Relaxed crystal structures

Sr4CdO5 (I4/m), relaxed in r2SCAN:
{"group": "I4/m", "cell": {"a": 7.99, "c": 5.1}, "sites": [["Sr", "8h", 0.2039, 0.3988, 0], ["Cd", "2a", 0, 0, 0], ["O", "2b", 0, 0, 0.5], ["O", "8h", 0.0956, 0.7079, 0]]}

Sr4CdO5 (R-3m), relaxed in r2SCAN:
{"group": "R-3m", "cell": {"a": 3.599, "c": 43.332}, "sites": [["Cd", "3a", 0, 0, 0], ["Sr", "6c", 0, 0, 0.2014], ["Sr", "6c", 0, 0, 0.3959], ["O", "6c", 0, 0, 0.0973], ["O", "6c", 0, 0, 0.3039], ["O", "3b", 0, 0, 0.5]]}

Sr4CaO5 (R-3m), relaxed in r2SCAN:
{"group": "R-3m", "cell": {"a": 3.596, "c": 44.117}, "sites": [["Ca", "3a", 0, 0, 0], ["Sr", "6c", 0, 0, 0.2007], ["Sr", "6c", 0, 0, 0.3978], ["O", "6c", 0, 0, 0.0985], ["O", "6c", 0, 0, 0.3029], ["O", "3b", 0, 0, 0.5]]}

Sr4CdO5 (I4/m), relaxed in PBE0:
{"group": "I4/m", "cell": {"a": 7.979, "c": 5.093}, "sites": [["Sr", "8h", 0.204, 0.3985, 0], ["Cd", "2a", 0, 0, 0], ["O", "2b", 0, 0, 0.5], ["O", "8h", 0.0954, 0.7084, 0]]}

Sr4Cu2O7 (P21/c), relaxed in r2SCAN:
{"group": "P2_1/c", "cell": {"a": 6.711, "b": 5.449, "c": 10.74, "beta": 113.7}, "sites": [["Sr", "4e", 0.2876, 0.2247, 0.2051], ["Sr", "4e", 0.2876, 0.7339, 0.4397], ["Cu", "4e", 0.0006, 0.2437, 0.3831], ["O", "2a", 0, 0, 0], ["O", "4e", 0.0007, 0.5066, 0.7749], ["O", "4e", 0.3081, 0.7277, 0.1892], ["O", "4e", 0.3092, 0.2361, 0.4646]]}

SrZnB2O5 (C2), relaxed in r2SCAN:
{"group": "C2", "cell": {"a": 6.214, "b": 9.062, "c": 3.816, "beta": 98.05}, "sites": [["Sr", "2a", 0, 0, 0], ["Zn", "2b", 0, 0.4157, 0.5], ["B", "4c", 0.1789, 0.7046, 0.3702], ["O", "2b", 0, 0.7716, 0.5], ["O", "4c", 0.1991, 0.2922, 0.8123], ["O", "4c", 0.226, 0.5591, 0.4235]]}

SrZnO2 (Pnma), relaxed in r2SCAN:
{"group": "Pnma", "cell": {"a": 5.818, "b": 3.337, "c": 11.331}, "sites": [["Sr", "4c", 0.6927, 0.75, 0.369], ["Zn", "4c", 0.2068, 0.25, 0.3688], ["O", "4c", 0.2619, 0.75, 0.4585], ["O", "4c", 0.9514, 0.25, 0.2582]]}

SrPdTeO6 (P312), relaxed in r2SCAN:
{"group": "P312", "cell": {"a": 5.193, "c": 5.425}, "sites": [["Sr", "1a", 0, 0, 0], ["Pd", "1d", "1/3", "2/3", 0.5], ["Te", "1f", "2/3", "1/3", 0.5], ["O", "6l", 0.3756, 0.0094, 0.7004]]}

SrGeTeO6 (P312), relaxed in r2SCAN:
{"group": "P312", "cell": {"a": 5.079, "c": 5.441}, "sites": [["Sr", "1a", 0, 0, 0], ["Ge", "1d", "1/3", "2/3", 0.5], ["Te", "1f", "2/3", "1/3", 0.5], ["O", "6l", 0.3783, 0.996, 0.6977]]}
